Relaxed surfaces of Hf2ZrIrN (Cmcm)

Miller indices refer to the conventional cell with roughly a = 3.3 Å, b = 11.5 Å, c = 8.8 Å. A slab's termination, or an adsorbate's site, needn't be the most stable one. Unless it was free, the lattice is the bulk crystal's, which may come from another functional.

A (130) slab (20 Hf, 10 Ir, 10 N and 10 Zr atoms), relaxed in r2SCAN:
50
Lattice="7.5398 0 0 0 8.829 0 0 0 26.1412" pbc="T T F"
Ir 2.304 6.622 7.695
Zr 4.948 6.622 7.71
Hf 0.127 4.923 7.94
Hf 0.127 8.321 7.94
N 5.482 4.431 8.115
N 5.482 8.812 8.115
Hf 3.249 0.494 8.42
Hf 3.249 3.921 8.42
Zr 5.935 2.207 8.508
Ir 1.151 2.207 8.73
Ir 0.066 6.622 9.929
Zr 2.867 6.622 10.189
Hf 5.539 4.929 10.351
Hf 5.539 8.315 10.351
N 3.337 0.016 10.551
N 3.337 4.399 10.551
Hf 1.122 0.524 10.864
Hf 1.122 3.891 10.864
Zr 3.823 2.207 11.003
Ir 6.539 2.207 11.154
Ir 5.494 6.622 12.475
Zr 0.699 6.622 12.648
Hf 3.385 4.923 12.812
Hf 3.385 8.32 12.812
N 1.189 0 13.071
N 1.189 4.414 13.071
Hf 6.533 0.509 13.329
Hf 6.533 3.906 13.329
Zr 1.678 2.207 13.494
Ir 4.423 2.207 13.666
Ir 3.378 6.622 14.988
Zr 6.094 6.622 15.138
Hf 1.256 4.938 15.277
Hf 1.256 8.305 15.277
N 6.58 4.43 15.59
N 6.58 8.813 15.59
Hf 4.379 0.514 15.79
Hf 4.379 3.9 15.79
Zr 7.051 2.207 15.952
Ir 2.312 2.207 16.212
Ir 1.226 6.622 17.411
Zr 3.983 6.622 17.633
Hf 6.669 4.908 17.721
Hf 6.669 8.335 17.721
N 4.436 0.017 18.026
N 4.436 4.398 18.026
Hf 2.251 0.508 18.202
Hf 2.251 3.906 18.202
Ir 0.074 2.207 18.446
Zr 4.97 2.207 18.431

A (011) slab (12 Hf, 6 Ir, 6 N and 6 Zr atoms), relaxed in r2SCAN:
30
Lattice="3.2621 0 0 0 14.4767 0 0 0 24.7265" pbc="T T F"
Zr 0 13.639 7.661
Hf 1.631 10.941 7.844
Hf 0 3.006 8.406
N 1.631 4.537 8.787
Ir 1.631 0.901 8.872
N 0 11.863 8.987
Ir 1.631 8.275 9.06
Hf 0 6.002 9.31
Zr 0 10.038 10.341
Hf 1.631 12.72 10.316
Hf 0 0.973 11.036
Zr 1.631 3.664 10.982
Hf 1.631 7.613 11.692
Ir 0 5.52 12.16
N 1.631 1.854 12.363
N 0 9.092 12.363
Ir 0 12.665 12.567
Hf 1.631 10.571 13.034
Zr 1.631 0.043 13.745
Hf 0 2.734 13.69
Hf 1.631 5.465 14.411
Zr 0 8.146 14.385
Hf 0 12.182 15.417
N 0 6.321 15.739
Ir 1.631 9.909 15.667
Ir 1.631 2.806 15.854
N 1.631 13.647 15.939
Hf 0 0.702 16.321
Hf 1.631 7.244 16.882
Zr 0 4.545 17.066

A (131) slab (20 Hf, 10 Ir, 10 N and 10 Zr atoms), relaxed in r2SCAN with the first 19 atoms held:
50
Lattice="7.5398 0 0 2.117 9.1712 0 0 0 26.3499" pbc="T T F"
Zr 9.208 8.499 11.275
Hf 1.272 2.127 11.36
N 6.612 1.563 11.479
Ir 3.387 3.852 11.492
Ir 4.414 8.445 11.466
Hf 4.411 1 11.597
Zr 6.132 3.799 11.682
Hf 1.272 5.394 12.278
N 6.612 5.813 12.673
Hf 4.411 6.232 13.068
Hf 6.695 1.455 13.749
Zr 7.091 7.827 13.664
N 4.495 0.892 13.868
Ir 1.27 3.181 13.881
Ir 2.297 7.774 13.855
Hf 2.294 0.328 13.987
Zr 4.015 3.127 14.071
Hf 6.695 4.723 14.668
N 4.495 5.141 15.063
Hf 5.35 6.781 7.697
N 3.405 7.346 8.077
Hf 8.74 7.658 8.354
Zr 1.709 0.11 8.958
N 1.229 2.3 9.071
Hf 3.451 2.838 9.092
Ir 6.574 9.057 9.076
Ir 5.541 4.668 9.187
Hf 6.532 1.654 9.266
Zr 8.19 4.443 9.26
Hf 3.386 6.088 9.894
N 8.747 6.5 10.208
Hf 6.536 6.886 10.665
Hf 2.284 5.52 15.406
Zr 4.937 7.135 16.022
Hf 4.597 0.798 16.174
N 2.369 0.187 16.271
Ir 6.748 2.6 16.318
Ir 7.738 7.055 16.25
Hf 2.27 8.794 16.294
Zr 1.921 2.45 16.611
Hf 4.576 4.051 17.103
N 2.341 4.542 17.407
Hf 7.712 4.923 17.765
Ir 5.469 6.403 18.434
Zr 2.81 6.457 18.434
Hf 4.464 9.094 18.429
Ir 4.415 1.428 18.667
Zr 7.064 1.568 18.708
Hf 7.618 8.1 18.667
N 2.277 8.642 18.663

A (001) slab (8 Hf, 4 Ir, 4 N and 4 Zr atoms), relaxed in r2SCAN with the first 10 atoms held:
20
Lattice="3.2621 0 0 1.631 5.7364 0 0 0 30.9608" pbc="T T F"
Hf 3.262 4.235 11.914
N 0 0 12.425
Hf 1.631 1.501 12.935
Ir 3.262 2.889 14.632
Zr 1.631 5.106 14.632
Hf 1.631 1.501 16.329
N 0 0 16.839
Hf 3.262 4.235 17.349
Zr 3.262 0.63 19.046
Ir 1.631 2.847 19.046
Hf 1.631 1.629 7.745
N 3.262 0.198 7.926
Hf 3.262 4.424 8.406
Ir 1.631 2.965 10.042
Zr 3.262 0.661 10.279
Hf 3.262 4.247 20.791
N 3.262 0.005 21.229
Hf 1.631 1.555 21.722
Ir 3.262 3.056 23.206
Zr 1.631 5.21 23.353
